Relaxed structures: P21/c Ba3As14(010) on R-3m KErTe2(10-14)

2 cells of Ba3As14(010) on 3 of KErTe2(10-14), with [101] along [20-2-1]; the film is strained by −3.4% and −4.8% in the plane and +4.3% along its normal. The learned potential PET-MAD placed the film on the substrate, for up to three pairs of terminations. DFT then relaxed up to 6 Å on each side of the interface, with the rest of the substrate held and the rest of the film rigid, and the same atoms of each slab alone.

The interface (112 As, 24 Ba, 18 Er, 18 K and 36 Te atoms), relaxed in r2SCAN+rVV10:
208
Lattice="0 9.585 0 -13.2855 0 0 0 0 61.44" pbc="T T F"
Te -8.856 1.958 6.656
Te -4.427 1.958 6.656
Te 0.001 1.958 6.656
K -11.068 8.835 6.793
K -6.639 8.835 6.793
K -2.211 8.835 6.793
Te -8.858 6.11 7.05
Te -4.43 6.11 7.05
Te -0.001 6.11 7.05
Er -11.072 3.94 7.171
Er -6.644 3.94 7.171
Er -2.215 3.94 7.171
K -8.857 1.347 10.135
K -4.428 1.347 10.135
K 0 1.347 10.135
Te -11.074 4.013 10.144
Te -6.645 4.013 10.144
Te -2.217 4.013 10.144
Er -8.86 6.192 10.156
Er -4.432 6.192 10.156
Er -0.003 6.192 10.156
Te -11.073 8.303 10.322
Te -6.645 8.303 10.322
Te -2.216 8.303 10.322
Te -8.857 6.12 13.275
Te -4.428 6.12 13.275
Te 0 6.12 13.275
K -11.071 3.447 13.449
K -6.643 3.447 13.449
K -2.214 3.447 13.449
Er -11.071 8.239 13.449
Er -6.643 8.239 13.449
Er -2.214 8.239 13.449
Te -8.857 0.774 13.624
Te -4.428 0.774 13.624
Te 0 0.774 13.624
Te -11.071 8.166 16.518
Te -6.643 8.166 16.518
Te -2.214 8.166 16.518
Er -8.857 0.7 16.693
Er -4.428 0.7 16.693
Er 0 0.7 16.693
K -8.857 5.493 16.693
K -4.428 5.493 16.693
K 0 5.493 16.693
Te -11.071 2.82 16.868
Te -6.643 2.82 16.868
Te -2.214 2.82 16.868
Te -8.866 0.658 19.786
Te -4.422 0.653 19.761
Te -0.002 0.66 19.791
Er -11.092 2.77 19.934
Er -6.642 2.75 19.915
Er -2.199 2.774 19.883
Te -8.855 4.915 20.01
K -2.208 7.6 20.017
Te -4.439 4.919 20.068
Te -0.004 4.932 20.119
K -11.092 7.602 20.099
K -6.637 7.596 20.081
Te -6.606 2.695 22.932
Te -2.219 2.695 22.865
Te -11.097 2.747 22.967
Er -8.827 4.843 22.993
Er -4.437 4.767 23.037
Er -0.031 4.796 23.163
K -8.838 0.076 23.338
K -4.457 0.078 23.295
Te -2.301 6.914 23.516
K -0.039 0.136 23.655
Te -6.588 6.794 23.848
Te -11.104 6.864 23.762
As -8.807 4.21 25.695
As -1.096 4.663 26.032
As -3.242 3.483 26.107
As -2.523 1.141 26.436
As -9.426 0.678 26.623
As -10.515 2.866 26.658
As -6.838 3.613 26.828
Ba -3.053 7.093 26.934
Ba -9.83 6.847 27.095
As -7.333 1.295 27.549
As -0.088 3.773 28.001
As -1.068 1.516 28.251
As -3.93 4.147 28.367
As -10.068 3.806 28.892
As -7.762 3.196 29.099
Ba -4.513 0.981 29.402
As -7.128 7.218 29.352
As -0.553 7.238 29.379
Ba -11.198 0.816 29.477
As -1.973 3.503 29.588
As -4.868 7.271 30.133
As -11.572 7.189 30.154
As -8.27 9.068 30.497
As -1.693 9.059 30.566
As -8.517 6.711 31.374
As -1.908 6.691 31.414
Ba -12.379 4.241 31.522
Ba -5.69 4.318 31.543
As -6.718 0.573 31.953
As -0.076 0.573 31.953
As -11.943 8.223 32.368
As -5.301 8.223 32.368
As -10.284 1.92 32.57
As -3.642 1.92 32.57
As -6.96 6.713 33.225
As -0.318 6.713 33.225
As -8.62 3.426 33.425
As -1.978 3.426 33.425
As -10.034 5.361 33.844
As -3.391 5.361 33.844
Ba -9.095 8.988 34.244
Ba -2.452 8.988 34.244
As -11.864 1.981 34.407
As -5.221 1.981 34.407
As -11.619 4.333 35.281
As -4.976 4.333 35.281
As -8.281 2.339 35.618
As -1.638 2.339 35.618
As -10.512 2.479 36.463
As -3.869 2.479 36.463
Ba -7.878 5.492 36.465
Ba -1.235 5.492 36.465
As -11.866 8.512 36.469
As -5.223 8.512 36.469
As -7.461 8.645 37.31
As -0.818 8.645 37.31
As -10.762 6.657 37.658
As -4.119 6.657 37.658
As -10.532 9.01 38.535
As -3.889 9.01 38.535
Ba -6.655 1.988 38.694
Ba -0.012 1.988 38.694
As -12.357 5.623 39.08
As -5.714 5.623 39.08
As -7.123 7.56 39.496
As -0.481 7.56 39.496
As -8.776 4.274 39.698
As -2.133 4.274 39.698
As -12.112 9.065 40.372
As -5.469 9.065 40.372
As -10.444 2.776 40.564
As -3.801 2.776 40.564
As -9.039 0.835 40.985
As -2.396 0.835 40.985
Ba -9.97 6.789 41.367
Ba -3.327 6.789 41.367
As -7.207 4.217 41.545
As -0.564 4.217 41.545
As -7.441 1.861 42.411
As -0.798 1.861 42.411
As -10.779 3.86 42.752
As -4.136 3.86 42.752
Ba -11.194 0.708 43.607
Ba -4.552 0.708 43.607
As -8.547 3.709 43.606
As -1.904 3.709 43.606
As -7.184 7.278 43.6
As -0.541 7.278 43.6
As -11.596 7.137 44.451
As -4.953 7.137 44.451
As -8.292 9.124 44.783
As -1.649 9.124 44.783
As -8.538 6.772 45.657
As -1.895 6.772 45.657
Ba -12.405 4.205 45.818
Ba -5.762 4.205 45.818
As -6.718 0.573 46.227
As -0.076 0.573 46.227
As -11.943 8.223 46.642
As -5.301 8.223 46.642
As -10.284 1.92 46.843
As -3.642 1.92 46.843
As -6.96 6.713 47.499
As -0.318 6.713 47.499
As -8.62 3.426 47.698
As -1.978 3.426 47.698
As -10.034 5.361 48.117
As -3.391 5.361 48.117
Ba -9.095 8.988 48.518
Ba -2.452 8.988 48.518
As -11.863 1.956 48.669
As -5.22 1.956 48.669
As -11.617 4.312 49.544
As -4.974 4.312 49.544
As -8.211 2.343 49.878
As -1.568 2.343 49.878
Ba -7.896 5.553 50.589
Ba -1.254 5.553 50.589
As -10.447 2.441 50.677
As -3.805 2.441 50.677
As -11.855 8.403 50.923
As -5.213 8.403 50.923
As -7.505 8.564 51.626
As -0.863 8.564 51.626
As -10.896 6.474 52.179
As -4.253 6.474 52.179
Ba -12.942 1.776 52.755
Ba -6.299 1.776 52.755
As -10.645 8.722 53.181
As -4.002 8.722 53.181
As -12.688 5.426 53.335
As -6.046 5.426 53.335
As -7.36 7.423 53.82
As -0.717 7.423 53.82
As -12.333 8.888 54.805
As -5.69 8.888 54.805

The strained slab of P21/c Ba3As14(010) alone (112 As and 24 Ba atoms), relaxed in r2SCAN+rVV10:
136
Lattice="0 9.585 0 -13.2855 0 0 0 0 43.2" pbc="T T F"
As -9.033 4.084 6.822
As -2.39 4.084 6.822
As -10.729 2.659 7.779
As -4.086 2.659 7.778
As -9.404 0.666 8.222
As -2.761 0.666 8.222
As -7.359 3.924 8.468
As -0.716 3.925 8.469
Ba -9.621 6.589 8.851
Ba -2.979 6.589 8.851
As -7.652 1.683 9.457
As -1.01 1.684 9.457
As -10.892 3.826 9.988
As -4.249 3.826 9.988
As -8.611 3.62 10.727
As -1.968 3.62 10.727
Ba -11.229 0.794 10.974
Ba -4.587 0.795 10.974
As -7.125 7.256 10.954
As -0.482 7.256 10.954
As -11.531 7.154 11.768
As -4.888 7.154 11.768
As -8.284 9.118 12.058
As -1.641 9.117 12.058
As -8.549 6.767 12.959
As -1.906 6.767 12.959
Ba -12.491 4.205 13.063
Ba -5.848 4.205 13.062
As -6.738 0.59 13.518
As -0.095 0.59 13.518
As -11.963 8.24 13.934
As -5.32 8.24 13.934
As -10.304 1.937 14.135
As -3.661 1.937 14.135
As -6.98 6.73 14.79
As -0.337 6.73 14.79
As -8.64 3.443 14.99
As -1.997 3.443 14.99
As -10.053 5.378 15.409
As -3.41 5.378 15.409
Ba -9.114 9.005 15.809
Ba -2.471 9.005 15.809
As -11.884 1.998 15.972
As -5.241 1.998 15.972
As -11.638 4.35 16.846
As -4.995 4.35 16.846
As -8.3 2.356 17.183
As -1.658 2.356 17.183
As -10.531 2.496 18.028
As -3.888 2.496 18.028
Ba -7.897 5.509 18.03
Ba -1.255 5.509 18.03
As -11.885 8.529 18.034
As -5.243 8.529 18.034
As -7.481 8.662 18.875
As -0.838 8.662 18.875
As -10.781 6.674 19.224
As -4.138 6.674 19.224
As -10.552 9.027 20.1
As -3.909 9.027 20.1
Ba -6.674 2.004 20.259
Ba -0.032 2.004 20.259
As -12.376 5.639 20.645
As -5.733 5.639 20.645
As -7.143 7.577 21.062
As -0.5 7.577 21.062
As -8.795 4.291 21.263
As -2.152 4.291 21.263
As -12.131 9.082 21.937
As -5.489 9.082 21.937
As -10.463 2.793 22.129
As -3.82 2.793 22.129
As -9.059 0.852 22.55
As -2.416 0.852 22.55
Ba -9.989 6.806 22.932
Ba -3.347 6.806 22.932
As -7.226 4.234 23.111
As -0.584 4.234 23.111
As -7.46 1.878 23.976
As -0.817 1.878 23.976
As -10.798 3.877 24.317
As -4.155 3.877 24.317
Ba -11.214 0.725 25.172
Ba -4.571 0.725 25.172
As -8.566 3.726 25.172
As -1.923 3.726 25.172
As -7.203 7.295 25.165
As -0.56 7.295 25.165
As -11.616 7.154 26.016
As -4.973 7.154 26.016
As -8.311 9.141 26.348
As -1.669 9.141 26.348
As -8.557 6.789 27.222
As -1.914 6.789 27.222
Ba -12.425 4.222 27.383
Ba -5.782 4.222 27.383
As -6.738 0.59 27.792
As -0.095 0.59 27.792
As -11.963 8.24 28.207
As -5.32 8.24 28.207
As -10.304 1.937 28.409
As -3.661 1.937 28.409
As -6.98 6.73 29.064
As -0.337 6.73 29.064
As -8.64 3.443 29.264
As -1.997 3.443 29.264
As -10.053 5.378 29.683
As -3.41 5.378 29.683
Ba -9.114 9.005 30.083
Ba -2.471 9.005 30.083
As -11.882 1.973 30.234
As -5.24 1.973 30.234
As -11.636 4.329 31.109
As -4.994 4.329 31.109
As -8.23 2.36 31.443
As -1.588 2.36 31.443
As -10.467 2.458 32.243
As -3.824 2.458 32.243
Ba -7.916 5.57 32.154
Ba -1.273 5.57 32.154
As -11.875 8.42 32.488
As -5.232 8.42 32.488
As -7.525 8.581 33.191
As -0.882 8.581 33.191
As -10.915 6.491 33.745
As -4.273 6.491 33.745
Ba -12.962 1.793 34.321
Ba -6.319 1.793 34.321
As -10.664 8.738 34.746
As -4.022 8.738 34.746
As -12.708 5.443 34.9
As -6.065 5.443 34.9
As -7.379 7.439 35.386
As -0.736 7.439 35.386
As -12.352 8.905 36.37
As -5.709 8.905 36.37
